Relaxed structures from a DFT study of the aqueous cleavage of the Si-C bond of Si(OH)F2-CH3 (a cluster model of a low-k organosilicate) by acid hydrolysis with H3O⁺; 3 further explicit waters

They can include metastable forms and fragments. Learned potentials proposed many of the starting structures.

The reactants' complex (1 C, 2 F, 13 H, 5 O and 1 Si atoms, charge +1, singlet), relaxed in B3LYP-D4 in a continuum of water:
22
pbc="F F F"
O 1.59 1.11 0.125
Si 0.949 0.753 -1.303
F 0.769 -0.854 -1.445
F -0.591 1.262 -1.358
C 1.901 1.411 -2.711
O 0.025 -2.85 0.483
O -1.385 -1.122 1.736
O -2.828 0.033 -0.036
O 0.409 0.636 2.503
H 1.154 0.93 0.999
H 1.431 1.122 -3.663
H 1.949 2.51 -2.658
H 2.929 1.015 -2.691
H 0.349 -2.374 -0.303
H -3.467 0.665 0.331
H -0.484 -3.602 0.139
H -0.72 -0.444 2.078
H -0.847 -1.845 1.237
H -1.984 -0.648 1.047
H -2.215 0.567 -0.573
H 1.027 0.284 3.166
H 0.037 1.443 2.899

The products' complex (1 C, 2 F, 13 H, 5 O and 1 Si atoms, charge +1, singlet), relaxed in B3LYP-D4 in a continuum of water:
22
pbc="F F F"
O 2.433 -0.667 -0.05
Si 2.344 0.748 -0.772
F 2.499 1.959 0.256
F 3.605 0.919 -1.736
C -0.334 0.994 1.893
O -1.052 -0.847 -1.344
O 0.352 -2.34 0.262
O -3.044 0.171 -0.151
O 0.963 0.908 -1.614
H 1.669 -1.288 0.1
H -0.104 -0.005 1.5
H -1.236 0.941 2.52
H 0.511 1.357 2.495
H -0.511 1.684 1.055
H -1.862 -0.412 -0.859
H -0.6 -1.493 -0.706
H 0.024 -2.404 1.175
H 0.522 -3.253 -0.024
H -0.374 -0.137 -1.52
H -2.797 0.97 0.344
H 0.73 1.74 -2.059
H -3.739 0.456 -0.767

An intermediate (1 C, 2 F, 13 H, 5 O and 1 Si atoms, charge +1, singlet), relaxed in B3LYP-D4 in a continuum of water:
22
pbc="F F F"
O 1.165 1.174 0.822
Si -0.214 0.065 1.353
F -0.981 1.387 2.036
F 0.547 -0.276 2.803
C 0.378 -1.449 0.409
O -0.318 -0.005 -2.613
O -1.816 -0.904 1.923
O 1.946 1.176 -1.584
O -1.244 0.602 -0.205
H 1.506 1.168 -0.162
H -0.363 -1.813 -0.318
H 0.59 -2.269 1.113
H 1.309 -1.238 -0.138
H -2.312 -0.529 2.672
H -0.768 0.397 -3.374
H -0.291 -0.958 -2.798
H -1.729 -1.859 2.088
H 1.118 2.098 1.12
H 2.739 0.632 -1.713
H 1.225 0.721 -2.08
H -1.555 1.523 -0.225
H -0.932 0.359 -1.127

An intermediate (1 C, 2 F, 13 H, 5 O and 1 Si atoms, charge +1, singlet), relaxed in B3LYP-D4 in a continuum of water:
22
pbc="F F F"
O -1.796 0.098 -0.203
Si -0.683 -0.962 -0.972
F -1.772 -2.264 -0.641
F 0.397 0.363 -1.038
C -0.698 -1.196 -2.82
O 0.483 -1.75 0.013
O 1.217 1.749 2.034
O -1.197 2.112 1.045
O 2.162 -0.625 1.389
H -2.61 -0.315 0.125
H -1.064 -0.276 -3.307
H 0.33 -1.358 -3.183
H -1.323 -2.037 -3.149
H 1.422 -1.125 0.752
H -0.264 2 1.421
H 0.207 -2.601 0.39
H 1.205 1.853 3.002
H 1.817 2.445 1.712
H -1.461 1.218 0.465
H -1.181 2.882 0.448
H 2.986 -0.506 0.882
H 1.822 0.296 1.634

An intermediate (1 C, 2 F, 13 H, 5 O and 1 Si atoms, charge +1, singlet), relaxed in B3LYP-D4 in a continuum of water:
22
pbc="F F F"
O 0.014 -0.464 0.984
Si 1.35 0.447 0.433
F 1.785 1.669 1.417
F 2.408 -0.617 1.158
C 1.943 0.325 -1.31
O -2.375 -0.243 0.354
O -1.78 1.01 -2.009
O 0.158 -2.566 2.383
O 0.006 1.763 -0.194
H 0.138 -1.323 1.555
H 2.446 1.264 -1.593
H 2.652 -0.504 -1.434
H 1.101 0.183 -2.005
H -2.369 0.121 -0.562
H -1.016 -0.35 0.717
H -2.787 -1.12 0.295
H -2.325 1.7 -2.422
H -1.432 0.476 -2.742
H 0.353 -2.366 3.313
H 0.863 -3.174 2.103
H -0.498 2.248 0.481
H -0.637 1.519 -0.923
